Relaxed structures: amorphous La48Si47Ti5 oxide

A learned potential made each cell by melting and quenching, and set its density. DFT then relaxed only the atoms.

A cell of the glass (La14O51Si13Ti2), relaxed in r2SCAN:
80
Lattice="10.5358 0 0 0 10.5358 0 0 0 10.5358" pbc="T T T"
La 5.065 0.993 0.153
La 5.922 5.787 0.333
O 7.281 2.107 0.415
Si 8.869 7.169 1.117
O 5.781 9.42 1.082
O 3.133 10.271 1.062
O 3.571 2.682 1.156
O 10.024 6.047 1.291
La 0.713 9.883 1.282
Ti 4.043 8.845 1.607
O 2.175 7.95 1.73
O 9.225 8.629 1.727
O 5.852 4.246 2.118
O 1.951 5.332 2.095
O 7.626 6.629 2.192
O 8.869 0.589 2.733
La 7.452 2.772 2.744
Si 2.409 6.747 2.802
La 7.047 9.483 2.915
O 3.973 6.51 3.117
La 3.831 3.961 3.188
O 4.574 9.091 3.317
O 5.887 1.164 3.464
La 0.01 4.96 3.583
O 0.789 0.387 3.794
O 9.831 2.654 3.852
Si 7.743 6.5 3.854
Si 9.765 1.04 4.015
O 3.297 1.205 4.072
O 1.478 7.054 4.07
O 7.761 4.878 4.227
O 9.239 6.938 4.256
O 6.638 7.487 4.419
Si 4.832 1.362 4.728
O 1.843 4.266 4.733
Si 2.056 0.543 4.889
O 4.788 2.928 5.182
O 9.237 0.18 5.302
La 4.45 7.847 5.339
O 2.424 9.559 5.368
La 0.13 8.445 5.452
O 7.567 2.608 5.553
Si 7.736 4.177 5.8
O 5.094 0.351 5.962
O 3.609 5.73 6.021
Si 2.157 5.031 6.127
O 1.644 1.315 6.246
O 9.288 4.507 6.328
O 0.827 6.055 6.424
O 6.625 4.949 6.616
La 7.441 0.636 6.991
O 7.022 8.839 6.982
Si 9.978 5.662 7.273
O 9.112 7.025 7.294
O 2.238 4.029 7.379
La 4.786 3.921 7.535
O 0.734 9.157 7.54
O 3.619 8.096 7.749
La 2.88 10.398 7.761
La 0.491 2.66 8.335
Ti 7.76 7.927 8.279
O 6.139 1.97 8.585
O 8.691 2.326 8.604
O 10.395 5.068 8.683
O 8.851 9.484 8.69
O 5.983 7.29 8.775
Si 10.474 9.42 8.914
Si 4.644 8.199 9.01
O 4.85 9.822 9.067
O 3.269 2.043 9.155
Si 7.355 2.741 9.437
O 0.55 0.301 9.503
O 6.871 4.282 9.457
O 3.801 4.615 9.86
O 0.402 8.311 10.019
O 8.085 7.161 10.242
Si 3.003 3.235 10.282
O 1.411 3.557 10.3
La 1.383 6.041 10.313
O 4.078 7.588 10.439

A cell of the glass (La14O51Si13Ti2), relaxed in r2SCAN:
80
Lattice="10.5358 0 0 0 10.5358 0 0 0 10.5358" pbc="T T T"
La 4.41 5.951 0.019
O 3.084 3.908 0.055
Si 8.985 8.681 0.129
O 6.657 4.995 0.316
O 2.648 7.672 0.571
La 0.396 1.09 0.8
Si 6.597 3.425 0.814
O 5.806 9.626 0.963
O 0.754 4.284 1.157
La 4.371 0.993 1.42
O 8.103 3.211 1.446
La 9.108 5.291 1.409
Si 2.27 3.742 1.466
O 2.233 2.151 1.849
O 8.7 8.704 1.77
O 9.017 0.714 2.113
O 5.645 3.167 2.141
Si 3.119 7.94 2.121
O 4.55 7.062 2.22
O 2.995 4.591 2.639
O 3.406 9.483 2.579
Si 9.306 9.845 2.878
La 6.337 8.476 3.037
O 0.346 9.764 3.107
O 7.692 6.324 3.179
O 2.076 7.384 3.234
O 5.685 0.551 3.475
La 7.692 2.092 3.618
O 9.752 5.011 3.728
La 5.135 4.942 3.913
O 8.31 9.695 4.154
La 1.494 5.38 4.298
Si 8.364 5.499 4.44
O 9.627 2.079 4.78
O 7.367 4.26 4.761
La 1.924 9.363 4.775
O 5.933 6.981 4.949
Si 5.175 0.414 5.019
O 3.631 0.89 5.249
O 5.052 9.306 5.242
O 1.748 2.501 5.389
O 3.483 5.709 5.371
O 4.648 3.169 5.525
O 0.76 7.329 5.622
Si 0.283 1.863 5.815
O 8.811 6.264 5.863
O 6.383 0.96 5.955
O 0.376 0.272 6.123
Si 3.287 2.478 6.127
Si 5.554 7.995 6.141
La 8.488 10.059 6.597
Si 10.136 6.91 6.651
O 6.876 8.329 7.007
O 2.843 3.909 7.114
O 4.374 7.478 7.083
O 10.438 2.759 7.179
Ti 3.864 5.649 7.181
O 9.63 8.182 7.519
O 3.647 1.68 7.603
La 6.104 2.654 7.808
O 0.126 5.9 7.813
O 2.469 9.435 7.768
O 8.252 1.413 7.966
O 5.447 5.055 7.958
Si 9.211 2.656 8.315
O 8.237 3.961 8.324
La 7.535 6.348 8.404
Ti 3.472 0.107 8.579
O 2.806 6.075 8.693
La 1.394 4.114 8.835
O 5.251 10.155 8.994
La 1.304 7.994 9.103
O 10.141 2.529 9.643
O 5.917 7.602 9.739
O 7.784 9.374 9.788
Si 6.141 9.191 9.979
O 2.666 0.431 10.135
O 6.021 2.411 10.222
O 9.111 7.101 10.268
O 10.366 9.465 10.369
